Relaxed point defects in Te2OsAs2Sb2Pt2 (P21)

Each is one defect in a periodic cell, named by the atoms that it adds and removes. Nearby atoms may have rearranged, and its site needn't be the most stable one. Unless it was free, the lattice is the bulk crystal's, which may come from another functional.

One Sb vacancy (As16Os8Pt16Sb15Te16), relaxed in r2SCAN+rVV10:
71
Lattice="0.0062 6.3118 -6.3087 0.0125 0 -12.6174 -18.8693 0 -25.2327" pbc="T T T"
Te -18.031 5.51 -40.187
Te -18.052 2.37 -38.632
Te -16.381 3.976 -37.008
Os -17.258 3.175 -34.684
Sb -14.822 3.857 -33.918
Te -18.056 5.521 -33.883
As -14.962 0.782 -32.355
Te -18.081 2.364 -32.343
Pt -10.921 6.224 -31.61
Os -17.095 0.032 -31.549
Pt -14.073 2.979 -31.486
Sb -13.32 5.49 -30.758
Te -16.461 3.96 -30.711
Te -16.387 0.832 -29.147
As -13.298 2.29 -29.149
Pt -11.021 3.17 -28.453
Os -17.251 3.161 -28.375
Pt -14.02 6.309 -28.276
Pt -14.028 0.019 -28.216
Sb -14.81 3.807 -27.592
Sb -8.61 3.898 -27.621
As -11.736 5.496 -27.586
As -14.957 0.647 -25.95
Sb -11.711 2.351 -26.007
Pt -10.848 6.237 -25.334
Os -17.195 0.007 -25.223
Pt -14.105 2.948 -25.183
Pt -7.938 3.091 -25.172
As -10.29 3.923 -24.477
Sb -7.151 5.526 -24.462
Te -16.431 0.836 -22.852
As -13.321 2.398 -22.861
Sb -10.265 0.725 -22.839
As -7.117 2.375 -22.839
Pt -4.819 3.168 -22.152
Pt -11.029 3.187 -22.14
Pt -7.821 0.041 -22.022
As -11.754 5.52 -21.358
Sb -8.61 3.906 -21.319
As -5.527 5.517 -21.323
As -8.579 0.79 -19.703
Sb -11.676 2.338 -19.705
Sb -5.509 2.378 -19.682
Pt -4.759 6.212 -18.97
Pt -7.921 3.098 -18.862
As -10.24 3.9 -18.163
As -3.95 3.876 -18.18
Sb -7.153 5.541 -18.16
Te -0.772 5.507 -18.11
Sb -10.257 0.727 -16.562
Sb -4.011 0.699 -16.539
As -7.12 2.376 -16.525
Pt -4.827 3.168 -15.839
Pt -7.828 0.042 -15.714
Te -2.416 3.982 -14.976
As -5.534 5.516 -15.015
As -8.638 0.753 -13.384
Te -2.378 0.818 -13.426
Sb -5.53 2.379 -13.368
Pt -4.762 6.203 -12.658
Os -1.632 3.173 -12.609
As -3.954 3.869 -11.875
Te -0.746 5.502 -11.8
Te -0.791 2.359 -10.266
Sb -4.016 0.701 -10.23
Os -1.584 0.008 -9.451
Te -2.424 3.983 -8.669
Te -2.375 0.811 -7.113
Os -1.652 3.167 -6.296
Te -0.796 2.36 -3.951
Os -1.59 0.009 -3.149
